Relaxed crystal structures

Fe2O3 (R-3c), relaxed in r2SCAN+rVV10:
{"group": "R-3c", "cell": {"a": 4.998, "c": 13.71}, "sites": [["Fe", "12c", 0, 0, 0.3558], ["O", "18e", 0.3074, 0, 0.25]]}

CsFeO2 (I-42d), relaxed in r2SCAN+rVV10:
{"group": "I-42d", "cell": {"a": 5.922, "c": 8.215}, "sites": [["Fe", "4a", 0, 0, 0], ["Cs", "4b", 0, 0, 0.5], ["O", "8d", 0.0716, 0.25, 0.125]]}

KFeO2 (I-42d), relaxed in r2SCAN+rVV10:
{"group": "I-42d", "cell": {"a": 5.633, "c": 7.707}, "sites": [["Fe", "4a", 0, 0, 0], ["K", "4b", 0, 0, 0.5], ["O", "8d", 0.1288, 0.25, 0.125]]}

K2Fe4O7 (P-31m), relaxed in r2SCAN+rVV10:
{"group": "P-31m", "cell": {"a": 5.16, "c": 6.818}, "sites": [["K", "2c", "1/3", "2/3", 0], ["Fe", "2d", "1/3", "2/3", 0.5], ["Fe", "2e", 0, 0, 0.2694], ["O", "1a", 0, 0, 0], ["O", "6k", 0.3507, 0, 0.3346]]}

TcOF2 (I4/mcm), relaxed in r2SCAN+rVV10:
{"group": "I4/mcm", "cell": {"a": 5.441, "c": 7.466}, "sites": [["Tc", "4c", 0, 0, 0], ["O", "4a", 0, 0, 0.25], ["F", "8h", 0.1781, 0.6781, 0]]}

CsFeO2 (I-42d), relaxed in r2SCAN+U+rVV10:
{"group": "I-42d", "cell": {"a": 5.946, "c": 8.236}, "sites": [["Fe", "4a", 0, 0, 0], ["Cs", "4b", 0, 0, 0.5], ["O", "8d", 0.0765, 0.25, 0.125]]}

LaFeO3 (Pnma), relaxed in r2SCAN+rVV10:
{"group": "Pbnm", "cell": {"a": 5.534, "b": 5.551, "c": 7.826}, "sites": [["La", "4c", 0.9935, 0.0309, 0.25], ["Fe", "4b", 0, 0.5, 0], ["O", "4c", 0.0746, 0.4859, 0.25], ["O", "8d", 0.7172, 0.2836, 0.0397]]}

BaFe2O4 (P6322), relaxed in r2SCAN+rVV10:
{"group": "P6_322", "cell": {"a": 5.342, "c": 8.956}, "sites": [["Ba", "2b", 0, 0, 0.25], ["Fe", "4f", "1/3", "2/3", 0.0463], ["O", "2c", "1/3", "2/3", 0.25], ["O", "6g", 0.3265, 0, 0]]}

BaFe2O4 (C2), relaxed in r2SCAN+rVV10:
{"group": "C2", "cell": {"a": 9.374, "b": 5.296, "c": 8.94, "beta": 92.5}, "sites": [["Ba", "4c", -0.0134, 0, 0.2597], ["Fe", "4c", 0.6648, -0.0398, 0.0508], ["Fe", "4c", 0.6666, 0.022, 0.4463], ["O", "4c", 0.6609, 0.0871, 0.2434], ["O", "2a", 0, 0.2774, 0], ["O", "4c", 0.814, 0.7327, 0.0729], ["O", "2b", 0, 0.6757, 0.5], ["O", "4c", 0.8325, 0.178, 0.5184]]}

CsFeO2 (P212121), relaxed in r2SCAN+rVV10:
{"group": "P2_12_12_1", "cell": {"a": 5.892, "b": 5.927, "c": 8.276}, "sites": [["Cs", "4a", 0.0509, 0.2332, 0.1297], ["Fe", "4a", 0.0313, 0.2653, 0.625], ["O", "4a", 0.0418, 0.0387, 0.7785], ["O", "4a", 0.1858, 0.7048, 0.0308]]}
